Relaxed structures from a DFT study of these cases:
- an O vacancy with added N near the interface of amorphous Al2O3 on amorphous InGaZnO4
- an O vacancy near the interface of amorphous Al2O3 on amorphous InGaZnO4

They can include metastable forms and reference structures, such as a clean host or a free molecule. Learned potentials proposed many of the starting structures, and made any amorphous part.

A periodic cell (Al52Ga20In20NO157Zn20, charge +1), relaxed in r2SCAN:
270
Lattice="11 0 0 0 11 0 0 0 25.6374" pbc="T T T"
O 7.63 9.55 0.232
O 0.326 9.979 0.193
Ga 8.298 3.814 0.345
In 2.57 4.025 0.5
Zn 3.565 0.634 0.733
O 5.764 7.237 0.666
Zn 7.036 0.327 0.756
In 3.64 7.597 1.019
Ga 5.703 5.351 1.101
O 8.991 5.378 1.112
O 1.475 7.779 1.094
In 9.467 9.152 1.061
O 5.871 3.295 1.199
In 10.989 6.209 1.217
O 3.852 5.471 1.283
O 9.085 2.707 1.622
Zn 10.984 2.959 1.645
O 3.382 9.87 1.57
O 0.417 1.03 1.735
O 3.094 2.294 1.663
Zn 1.501 9.702 1.825
O 0.954 4.517 2.185
O 5.854 0.343 2.377
O 8.803 10.675 2.441
O 9.665 7.602 2.541
Ga 5.818 2.177 2.598
O 6.398 5.597 2.884
Zn 8.459 5.868 2.974
Ga 10.383 0.356 3.086
O 4.316 7.751 3.062
Ga 2.851 2.08 3.454
Zn 8.871 2.922 3.529
O 0.414 9.774 3.473
In 4.289 9.92 3.485
O 1.045 6.756 3.67
O 7.178 2.141 3.847
O 4.604 2.724 3.909
Zn 4.991 4.74 4.004
Ga 1.341 4.914 3.987
Ga 10.744 8.035 3.987
O 2.906 0.394 4.123
In 7.385 10.965 4.143
Zn 2.877 7.162 4.215
O 9.371 4.599 4.267
In 6.038 7.366 4.295
O 1.631 3.048 4.377
O 10.117 1.505 4.489
O 6.035 9.428 4.469
O 3.203 5.236 4.572
O 7.939 6.93 4.995
Zn 1.617 10.233 5.03
O 2.957 8.861 5.11
Ga 5.714 2.455 5.524
O 6.168 4.266 5.545
O 8.783 10.084 5.46
Zn 0.122 2.993 5.674
O 10.663 8.161 5.786
O 0.851 4.949 5.903
O 6.582 0.92 5.951
In 8.275 5.021 5.966
O 5.066 6.856 6.121
In 2.787 4.089 6.404
In 9.775 0.569 6.48
O 4.132 2.362 6.597
In 8.663 8.269 6.599
O 0.831 10.773 6.726
Zn 0.275 6.561 6.751
In 3.861 8.31 6.924
O 9.719 2.645 7.027
Zn 2.718 0.961 7.115
O 1.487 2.557 7.181
O 4.124 10.419 7.304
Zn 5.648 5.415 7.365
O 9.393 6.327 7.393
O 1.738 7.697 7.608
In 6.333 10.836 7.672
O 7.423 4.437 7.788
O 7.034 8.833 7.809
Ga 0.805 9.308 7.883
O 8.427 0.417 8.124
O 4 4.537 8.055
In 8.068 2.551 8.494
O 6.061 1.879 8.648
Ga 4.4 2.723 8.555
O 10.108 9.048 8.614
In 0.235 3.05 8.81
Zn 8.516 5.517 9.023
O 4.176 8.334 9.036
O 3.301 1.186 9.129
Ga 3.852 10.233 9.208
O 5.93 6.121 9.258
O 1.936 9.773 9.345
O 10.92 1.121 9.556
O 9.412 3.8 9.632
Zn 2.249 7.614 9.576
In 6.286 8.154 9.658
O 5.662 10.4 9.822
O 1.706 3.891 9.993
In 9.337 10.899 9.968
Zn 1.615 0.511 10.134
Ga 9.984 7.883 10.119
O 8.315 7.056 10.226
Ga 4.678 5.276 10.293
O 4.545 3.407 10.38
O 0.494 6.921 10.385
Zn 6.083 1.277 10.568
O 8.04 1.471 10.576
O 3.195 6.399 10.747
Ga 2.88 2.976 11.168
O 9.767 9.35 11.291
In 1.249 5.333 11.595
O 2.168 1.384 11.718
In 9.18 2.821 11.666
O 3.369 9.328 11.842
Zn 7.514 6.22 11.941
O 5.881 8.467 11.936
O 5.43 5.903 11.991
Ga 4.216 7.484 11.969
O 10.941 3.697 12.163
O 5.201 1.214 12.26
O 8.105 4.474 12.389
Zn 4.997 10.312 12.369
O 2.837 4.199 12.515
O 10.117 1.108 12.774
Ga 0.942 1.262 13.069
Ga 9.784 8.862 13.072
O 8.289 7.682 13.183
Ga 2.258 9.068 13.314
Zn 4.352 4.869 13.386
O 0.531 8.198 13.433
O 3.234 7.293 13.496
Ga 5.892 2.024 13.724
O 0.666 5.521 13.715
Ga 6.687 8.395 13.734
O 7.748 2.147 13.827
Al 10.997 3.937 13.914
O 1.485 10.711 13.898
O 5.857 3.835 14.045
O 6.267 10.156 14.04
Al 7.759 4.01 14.055
O 0.986 2.553 14.358
O 9.461 9.873 14.548
Al 0.652 6.92 14.688
In 9.285 1 14.767
O 9.47 3.811 14.835
O 7.461 5.514 15.034
O 3.058 9.17 15.11
O 5.698 7.55 15.162
O 4.103 5.622 15.334
Al 3.646 7.445 15.297
O 5.303 1.397 15.411
O 10.198 7.166 15.634
Al 1.884 10.385 15.628
Al 6.207 10.888 15.645
Al 5.809 5.544 15.787
O 1.975 6.715 15.807
O 3.039 3.308 15.884
Al 9.778 8.916 16.016
Al 1.349 2.446 16.13
Al 2.473 4.97 16.103
Al 8.63 6.407 16.056
O 7.846 0.21 16.246
O 2.191 0.919 16.34
O 8.146 8.168 16.29
O 10.483 1.795 16.416
O 0.674 4.183 16.42
O 0.412 9.616 16.362
Al 4.544 2.651 16.484
Al 9.806 3.492 16.68
O 5.509 9.714 16.736
O 5.704 3.996 16.807
Al 6.46 8.139 16.838
O 8.058 2.728 17.222
O 8.891 5.051 17.204
O 6.609 6.315 17.329
O 3.965 7.626 17.262
Al 7.248 4.228 17.634
O 2.675 10.085 17.738
Al 7.927 1.085 17.781
Al 4.165 9.286 17.763
O 2.585 5.144 17.875
O 4.198 1.828 18.01
O 1.477 2.448 18.15
Al 0.926 9.515 18.07
Al 2.557 0.944 18.204
Al 2.678 6.838 18.227
Al 1.105 4.246 18.476
O 1.314 7.874 18.542
O 10.156 9.012 18.547
O 6.447 0.568 18.619
O 10.229 3.394 18.556
O 6.739 8.475 18.598
Al 10.847 1.723 18.819
O 0.826 0.104 18.905
O 9.277 0.71 18.876
O 0.075 5.659 18.86
Al 7.191 6.784 19.075
Al 9.416 4.953 19.209
O 8.907 6.743 19.241
Al 10.63 7.34 19.192
O 7.405 4.657 19.345
O 4.625 9.315 19.535
Al 5.021 1.451 19.552
Al 6.385 10.028 19.59
Al 9.512 10.147 19.726
O 3.395 6.749 19.874
O 3.232 0.726 20.017
O 1.823 4.249 20.3
O 5.948 6.413 20.301
Al 4.768 7.7 20.442
O 5.894 2.76 20.501
O 0.449 1.844 20.56
N 7.907 9.965 20.581
Al 1.093 0.131 20.764
Al 6.115 4.618 20.771
O 5.554 0.256 20.894
O 2.095 9.57 20.94
O 9.717 4.674 20.966
Al 2.893 5.478 20.984
O 10.897 7.413 20.958
Al 3.822 10.278 21.094
O 10.503 10.319 21.149
O 7.07 8.726 21.152
Al 1.314 3.023 21.467
O 4.338 4.623 21.605
Al 1.321 8.158 21.726
Al 0.007 5.736 21.788
Al 6.551 1.664 21.855
O 4.258 8.546 21.883
O 1.827 6.42 22.053
O 8.226 2.355 22.263
O 7.139 4.885 22.293
Al 8.791 4.188 22.389
Al 7.754 9.794 22.389
O 2.704 2.498 22.5
O 1.103 0.389 22.58
O 0.524 4.07 22.633
Al 4.138 3.438 22.928
O 3.9 10.972 22.859
Al 10.665 10.308 22.96
O 6.958 0.192 23.093
O 9.822 5.971 23.123
O 5.594 2.446 23.155
O 9.15 9.193 23.214
O 0.693 8.804 23.287
Al 2.521 0.926 23.35
O 5.025 6.479 23.599
Al 4.256 8.008 23.556
Al 6.583 5.812 23.716
Al 9.342 7.491 23.823
Al 8.731 1.82 23.903
Al 5.347 10.899 23.863
O 10.04 0.646 24.186
O 9.317 3.607 24.17
O 7.615 7.212 24.183
O 5.482 9.173 24.248
Al 0.098 4.058 24.321
O 4.061 3.547 24.695
O 2.896 8.163 24.657
O 2.179 0.673 25.012
Al 5.72 2.72 25.049
Al 1.1 8.421 25.011
O 6.704 4.657 25.099
O 7.525 2.025 25.204
O 1.01 5.253 25.218
Al 6.638 8.269 25.239
O 5.224 0.894 25.313
O 0.57 2.687 25.345
O 10.307 7.687 25.298
Al 0.471 0.845 25.518

A periodic cell (Al52Ga20In20NO157Zn20, charge +1), relaxed in r2SCAN:
270
Lattice="11 0 0 0 11 0 0 0 25.6374" pbc="T T T"
Ga 8.292 3.772 0.307
O 7.589 9.466 0.261
O 0.279 9.917 0.253
In 2.568 3.932 0.44
O 5.651 7.187 0.579
Zn 6.899 0.23 0.674
Zn 3.529 0.538 0.668
Ga 5.671 5.292 1.076
O 8.939 5.358 1.069
In 3.564 7.523 1.063
O 1.425 7.718 1.077
In 9.436 9.092 1.092
O 5.847 3.247 1.186
O 3.819 5.39 1.243
In 10.955 6.147 1.178
O 3.084 2.221 1.614
O 9.07 2.682 1.597
Zn 10.977 2.905 1.647
O 3.357 9.808 1.578
O 0.388 0.983 1.748
Zn 1.483 9.655 1.846
O 0.919 4.481 2.176
O 5.822 0.287 2.352
O 9.663 7.53 2.546
O 8.805 10.597 2.481
Ga 5.811 2.118 2.58
O 6.382 5.576 2.841
Zn 8.442 5.815 2.952
Ga 10.376 0.301 3.108
O 4.314 7.698 3.066
Ga 2.843 2.04 3.416
Zn 8.859 2.88 3.508
O 0.412 9.724 3.49
In 4.284 9.884 3.477
O 1.079 6.733 3.672
O 7.173 2.083 3.819
O 4.597 2.684 3.881
Zn 5.002 4.696 3.983
Ga 1.348 4.885 3.962
Ga 10.753 7.977 3.984
O 2.894 0.36 4.098
In 7.387 10.921 4.142
O 9.347 4.562 4.246
Zn 2.896 7.126 4.27
In 6.033 7.328 4.304
O 1.635 3.017 4.35
O 10.111 1.479 4.489
O 6.032 9.39 4.456
O 3.215 5.195 4.551
O 7.928 6.899 5.003
Zn 1.621 10.204 5.032
O 2.977 8.846 5.115
Ga 5.706 2.422 5.507
O 6.18 4.226 5.519
O 8.781 10.067 5.483
Zn 0.123 2.971 5.656
O 10.662 8.124 5.778
O 6.577 0.89 5.937
O 0.853 4.926 5.88
In 8.28 4.991 5.963
O 5.05 6.831 6.127
In 2.789 4.058 6.377
In 9.776 0.559 6.488
O 4.13 2.332 6.581
In 8.669 8.245 6.6
O 0.835 10.759 6.72
Zn 0.29 6.538 6.75
In 3.875 8.307 6.937
O 9.71 2.646 7.012
Zn 2.716 0.947 7.117
O 1.48 2.54 7.167
O 4.13 10.414 7.31
Zn 5.644 5.407 7.38
O 9.404 6.304 7.39
O 1.748 7.695 7.603
In 6.343 10.827 7.67
O 7.412 4.444 7.789
O 7.031 8.818 7.802
Ga 0.812 9.303 7.887
O 3.995 4.519 8.02
O 8.427 0.42 8.132
In 8.073 2.558 8.49
Ga 4.407 2.726 8.541
O 6.068 1.878 8.633
O 10.11 9.051 8.603
In 0.244 3.052 8.803
Zn 8.522 5.52 9.022
O 4.186 8.341 9.048
O 3.313 1.189 9.129
Ga 3.862 10.24 9.217
O 5.924 6.119 9.277
O 1.943 9.777 9.345
O 10.939 1.114 9.528
O 9.421 3.806 9.621
Zn 2.263 7.628 9.576
In 6.294 8.155 9.66
O 5.679 10.403 9.823
O 1.735 3.881 9.973
In 9.347 10.918 9.972
Zn 1.626 0.518 10.141
Ga 9.99 7.894 10.109
O 8.319 7.068 10.22
O 4.572 3.413 10.367
Ga 4.702 5.282 10.352
O 0.5 6.93 10.351
Zn 6.097 1.29 10.553
O 8.056 1.492 10.581
O 3.209 6.422 10.76
Ga 2.911 2.979 11.164
O 9.761 9.359 11.284
In 1.279 5.343 11.545
O 2.201 1.387 11.719
In 9.179 2.853 11.677
O 3.385 9.369 11.84
Zn 7.522 6.268 11.945
O 5.441 5.929 12.024
Ga 4.224 7.512 11.983
O 5.899 8.48 11.955
O 10.956 3.719 12.124
O 5.25 1.224 12.258
O 8.12 4.527 12.385
Zn 5.022 10.329 12.359
O 2.889 4.232 12.484
O 10.17 1.135 12.765
Ga 0.991 1.296 13.088
Ga 9.802 8.888 13.068
O 8.297 7.716 13.213
Ga 2.301 9.139 13.34
Zn 4.372 4.878 13.436
O 0.568 8.269 13.407
O 3.275 7.366 13.527
O 0.689 5.583 13.625
Ga 5.947 2.041 13.713
O 7.811 2.202 13.804
Ga 6.684 8.406 13.77
Al 0.037 3.997 13.867
O 5.891 3.839 14.027
O 1.514 10.761 13.959
Al 7.771 4.075 14.056
O 6.232 10.157 14.066
O 1.089 2.653 14.305
O 9.478 9.908 14.545
Al 0.7 6.958 14.622
In 9.32 1.031 14.735
O 9.511 3.949 14.8
O 7.452 5.566 15.069
O 3.105 9.228 15.142
Al 3.654 7.499 15.343
O 5.747 7.619 15.265
O 5.322 1.431 15.398
O 4.14 5.682 15.353
O 10.228 7.214 15.543
Al 1.921 10.414 15.701
Al 6.166 10.895 15.655
O 1.989 6.753 15.765
O 3.104 3.371 15.932
Al 5.824 5.675 15.873
Al 8.69 6.453 16.016
Al 9.833 8.944 15.99
Al 1.413 2.521 16.083
Al 2.51 5.041 16.14
O 7.808 0.272 16.198
O 2.226 0.981 16.345
O 10.545 1.91 16.287
O 0.734 4.26 16.387
O 8.224 8.204 16.376
O 0.422 9.651 16.423
Al 4.615 2.695 16.495
Al 9.879 3.597 16.624
O 5.737 4.067 16.828
O 5.569 9.775 16.882
Al 6.558 8.215 16.975
O 8.104 2.814 17.128
O 8.941 5.142 17.203
O 3.954 7.649 17.308
O 6.625 6.382 17.413
Al 7.306 4.295 17.613
Al 8.052 1.176 17.668
O 2.694 10.12 17.724
Al 4.174 9.29 17.846
O 2.607 5.218 17.909
O 4.374 1.741 17.992
O 1.56 2.525 18.136
Al 0.92 9.558 18.148
Al 2.587 0.971 18.192
Al 2.732 6.882 18.381
O 9.499 0.81 18.537
O 10.302 3.472 18.5
Al 1.136 4.323 18.498
O 1.345 7.925 18.61
Al 10.958 1.816 18.749
O 10.148 9.098 18.694
O 6.836 8.494 18.766
O 0.876 0.177 18.907
O 6.851 0.49 18.884
O 0.106 5.736 18.89
Al 9.47 4.998 19.23
Al 7.209 6.744 19.164
O 7.476 4.642 19.339
Al 10.648 7.415 19.315
O 8.928 6.768 19.373
O 4.543 9.227 19.62
Al 9.366 10.417 19.614
Al 4.912 1.469 19.669
O 3.208 0.817 19.974
O 3.456 6.708 20.001
Al 6.334 9.804 19.952
N 7.694 0.073 20.169
O 1.839 4.237 20.327
O 5.949 6.305 20.342
O 0.371 1.882 20.536
O 6.004 2.669 20.461
Al 4.849 7.665 20.735
Al 0.847 0.142 20.78
Al 6.167 4.522 20.768
O 5.373 0.188 20.894
O 1.914 9.675 20.877
O 9.771 4.665 20.967
O 0.031 7.415 21.05
Al 3.645 10.291 21.027
Al 2.944 5.411 21.069
O 10.209 10.403 21.132
O 6.392 8.685 21.38
Al 6.909 1.375 21.53
Al 1.28 3.004 21.464
O 4.379 4.45 21.606
Al 0.059 5.726 21.83
Al 1.543 8.129 21.791
O 3.719 8.434 21.94
O 8.316 2.338 22.24
O 1.857 6.307 22.158
O 7.156 4.801 22.304
Al 8.848 4.163 22.397
O 2.639 2.384 22.487
O 0.897 0.369 22.581
O 0.487 4 22.656
Al 7.219 9.318 22.781
O 3.772 10.89 22.835
O 7.067 0.094 22.947
Al 4.16 3.201 22.852
Al 10.458 10.213 22.921
O 5.555 2.097 23.067
O 9.794 5.89 23.13
O 8.959 9.041 23.099
Al 2.366 0.806 23.323
O 0.658 8.801 23.291
O 5.029 6.552 23.41
Al 5.349 0.28 23.567
Al 4.222 8.067 23.574
Al 6.522 5.761 23.664
Al 9.313 7.414 23.804
Al 8.682 1.729 23.875
O 5.695 9.184 23.989
O 9.935 0.517 24.247
O 9.3 3.539 24.208
O 7.559 7.169 24.151
Al 0.079 3.966 24.336
O 4.099 3.453 24.61
O 2.915 8.211 24.724
O 2.098 0.556 24.997
Al 1.068 8.425 25.014
Al 5.714 2.664 25.057
O 6.643 4.622 25.065
O 7.472 1.976 25.168
O 1 5.17 25.21
Al 6.596 8.214 25.244
O 5.195 0.82 25.269
O 0.562 2.598 25.343
O 10.261 7.654 25.278
Al 0.399 0.76 25.529

A periodic cell (Al52Ga20In20NO157Zn20, charge +1), relaxed in r2SCAN:
270
Lattice="11 0 0 0 11 0 0 0 25.6374" pbc="T T T"
O 0.261 9.887 0.223
O 7.526 9.455 0.277
Ga 8.246 3.727 0.374
O 5.521 7.114 0.406
In 2.533 3.922 0.476
Zn 6.921 0.256 0.7
Zn 3.523 0.536 0.702
Ga 5.638 5.29 1.054
O 8.841 5.34 1.095
In 3.482 7.471 1.118
O 1.327 7.695 1.137
In 9.392 9.078 1.079
O 5.904 3.267 1.178
In 10.873 6.11 1.202
O 3.786 5.346 1.324
O 3.083 2.209 1.637
O 9.111 2.653 1.624
O 3.32 9.783 1.569
O 0.424 0.929 1.729
Zn 0.011 2.851 1.667
Zn 1.445 9.64 1.842
O 0.884 4.468 2.194
O 5.791 0.302 2.339
O 8.785 10.606 2.448
O 9.63 7.52 2.546
Ga 5.799 2.131 2.575
O 6.343 5.614 2.822
Zn 8.389 5.82 2.989
Ga 10.364 0.289 3.088
O 4.296 7.691 3.07
Ga 2.844 2.036 3.441
Zn 8.87 2.874 3.531
O 0.388 9.714 3.495
In 4.262 9.877 3.468
O 1.069 6.723 3.704
O 7.172 2.081 3.802
O 4.594 2.694 3.882
Zn 4.985 4.709 3.973
Ga 1.332 4.879 3.98
Ga 10.735 7.965 3.98
O 2.887 0.353 4.107
In 7.373 10.928 4.139
O 9.338 4.568 4.25
Zn 2.886 7.119 4.307
In 6.016 7.334 4.321
O 1.619 3.01 4.352
O 6.021 9.396 4.432
O 10.114 1.464 4.472
O 3.202 5.188 4.567
O 7.915 6.892 5
Zn 1.605 10.195 5.034
O 2.974 8.848 5.119
Ga 5.703 2.436 5.512
O 6.181 4.238 5.503
O 8.769 10.064 5.466
Zn 0.131 2.958 5.674
O 10.647 8.118 5.774
O 6.57 0.899 5.932
O 0.847 4.92 5.902
In 8.282 4.986 5.976
O 5.03 6.836 6.133
In 2.788 4.068 6.402
In 9.771 0.551 6.477
O 4.133 2.344 6.589
In 8.665 8.245 6.601
O 0.827 10.758 6.719
Zn 0.285 6.543 6.758
O 9.7 2.64 6.995
In 3.869 8.321 6.951
Zn 2.727 0.951 7.13
O 1.485 2.535 7.177
O 4.124 10.424 7.319
Zn 5.645 5.423 7.391
O 9.396 6.303 7.393
O 1.749 7.705 7.604
In 6.345 10.832 7.669
O 7.402 4.441 7.794
O 7.022 8.815 7.788
Ga 0.816 9.314 7.898
O 4.005 4.527 8.028
O 8.432 0.416 8.124
In 8.078 2.555 8.493
O 6.075 1.879 8.642
Ga 4.422 2.736 8.556
O 10.109 9.051 8.594
In 0.253 3.056 8.815
Zn 8.512 5.52 9.032
O 3.326 1.197 9.145
O 4.191 8.352 9.058
Ga 3.874 10.25 9.235
O 5.929 6.136 9.28
O 1.948 9.784 9.355
O 10.95 1.114 9.526
O 9.428 3.806 9.611
Zn 2.273 7.638 9.583
In 6.306 8.172 9.67
O 5.705 10.404 9.801
O 1.759 3.888 9.961
In 9.358 10.916 9.964
Ga 9.995 7.892 10.101
Zn 1.633 0.522 10.156
O 8.323 7.077 10.22
O 0.506 6.925 10.328
O 4.586 3.43 10.375
Ga 4.716 5.299 10.368
Zn 6.114 1.269 10.567
O 8.071 1.489 10.573
O 3.223 6.442 10.775
Ga 2.924 2.984 11.163
O 9.785 9.36 11.27
In 1.298 5.355 11.533
O 2.218 1.393 11.727
In 9.196 2.845 11.678
O 3.412 9.4 11.86
O 5.455 5.95 12.033
Zn 7.536 6.284 11.969
Ga 4.25 7.539 12
O 5.919 8.515 11.979
O 10.984 3.714 12.096
O 5.272 1.235 12.274
O 8.151 4.536 12.366
O 2.89 4.234 12.483
Zn 5.027 10.351 12.466
O 10.192 1.138 12.761
Ga 1.011 1.29 13.098
Ga 9.836 8.891 13.055
O 8.318 7.737 13.207
Zn 4.364 4.883 13.439
O 0.603 8.267 13.371
Ga 2.322 9.151 13.356
O 3.291 7.382 13.534
O 0.701 5.588 13.611
Ga 5.976 2.043 13.736
O 7.839 2.212 13.78
Al 0.063 3.997 13.835
Ga 6.721 8.455 13.787
O 5.912 3.862 14.014
Al 7.813 4.07 14.036
O 1.533 10.765 13.98
O 6.258 10.191 14.142
O 1.059 2.637 14.328
O 9.54 9.92 14.517
Al 0.726 6.971 14.602
In 9.367 1.053 14.745
O 9.557 3.93 14.778
O 7.508 5.568 15.025
O 5.767 7.589 15.23
O 3.116 9.233 15.161
O 5.349 1.445 15.414
O 4.147 5.696 15.355
Al 3.668 7.508 15.358
O 10.254 7.248 15.513
Al 1.943 10.427 15.728
Al 5.853 5.628 15.782
O 1.999 6.769 15.758
Al 6.242 10.943 15.772
O 3.085 3.419 15.855
Al 8.729 6.471 15.98
Al 9.841 8.973 15.977
Al 1.431 2.535 16.104
O 7.951 0.261 16.164
Al 2.515 5.075 16.164
O 2.261 1.001 16.348
O 10.589 1.896 16.384
Al 4.594 2.743 16.443
O 0.746 4.279 16.425
O 8.23 8.203 16.353
O 0.436 9.665 16.453
Al 9.908 3.62 16.615
O 5.774 4.05 16.748
Al 6.539 8.141 16.915
O 5.602 9.71 16.866
O 8.193 2.875 16.991
O 8.992 5.187 17.18
O 6.646 6.304 17.345
O 3.98 7.662 17.352
Al 7.341 4.316 17.517
Al 7.995 1.264 17.619
O 2.726 10.149 17.748
O 2.621 5.248 17.943
Al 4.214 9.316 17.875
O 4.168 2.049 17.989
Al 2.646 1.038 18.198
O 1.537 2.536 18.154
Al 0.957 9.564 18.175
O 6.456 0.908 18.256
O 10.287 3.489 18.507
Al 1.131 4.33 18.49
Al 2.803 6.898 18.47
O 1.38 7.925 18.644
O 9.334 0.875 18.708
Al 10.908 1.814 18.697
O 6.814 8.335 18.707
O 10.163 9.119 18.724
O 0.888 0.213 18.902
O 0.111 5.747 18.909
Al 7.201 6.613 19.11
Al 9.479 4.998 19.221
Al 5.218 1.519 19.319
O 7.473 4.619 19.272
Al 10.646 7.421 19.318
O 8.916 6.76 19.385
O 4.581 9.302 19.66
Al 9.329 10.404 19.653
O 3.655 0.691 19.943
Al 6.327 9.434 19.943
O 3.494 6.705 20.122
O 1.783 4.219 20.332
O 5.987 6.248 20.358
O 0.351 1.875 20.528
O 5.976 2.699 20.516
N 7.735 10.426 20.605
O 6.417 0.242 20.68
Al 0.798 0.149 20.763
Al 6.171 4.5 20.751
O 1.858 9.677 20.793
Al 3.567 10.15 20.947
O 9.753 4.658 20.966
Al 2.877 5.371 21.07
O 0.017 7.426 21.059
O 10.241 10.385 21.148
Al 4.894 7.356 21.234
Al 1.225 3 21.473
O 4.335 4.483 21.627
O 6.232 8.609 21.567
Al 0.018 5.738 21.825
Al 1.547 8.113 21.792
Al 6.73 1.674 21.863
O 3.541 8.445 22.019
O 1.803 6.263 22.177
O 8.326 2.347 22.32
O 7.152 4.795 22.294
Al 7.534 9.628 22.285
Al 8.866 4.215 22.439
O 2.624 2.398 22.465
O 0.971 0.346 22.554
O 3.929 10.963 22.645
O 0.418 3.976 22.677
Al 4.107 3.256 22.871
Al 10.536 10.201 22.928
O 5.027 6.66 23.045
O 6.96 0.102 23.131
O 5.591 2.308 23.121
O 9.715 5.903 23.103
O 9.008 9.055 23.072
Al 2.461 0.795 23.253
O 0.691 8.797 23.297
Al 6.475 5.784 23.612
Al 4.074 8.046 23.656
Al 9.213 7.416 23.797
Al 5.31 10.929 23.782
Al 8.745 1.761 23.953
O 9.995 0.53 24.231
O 7.479 7.168 24.16
O 9.31 3.55 24.28
O 5.313 9.193 24.271
Al 0.089 3.926 24.371
O 4.021 3.475 24.633
O 2.773 7.985 24.77
O 2.171 0.49 24.927
Al 5.696 2.702 25.013
O 6.527 4.623 24.99
Al 0.982 8.344 25.032
O 7.486 1.985 25.207
O 0.949 5.164 25.241
Al 6.511 8.252 25.202
O 5.164 0.869 25.275
O 10.193 7.629 25.261
O 0.629 2.562 25.35
Al 0.468 0.719 25.501
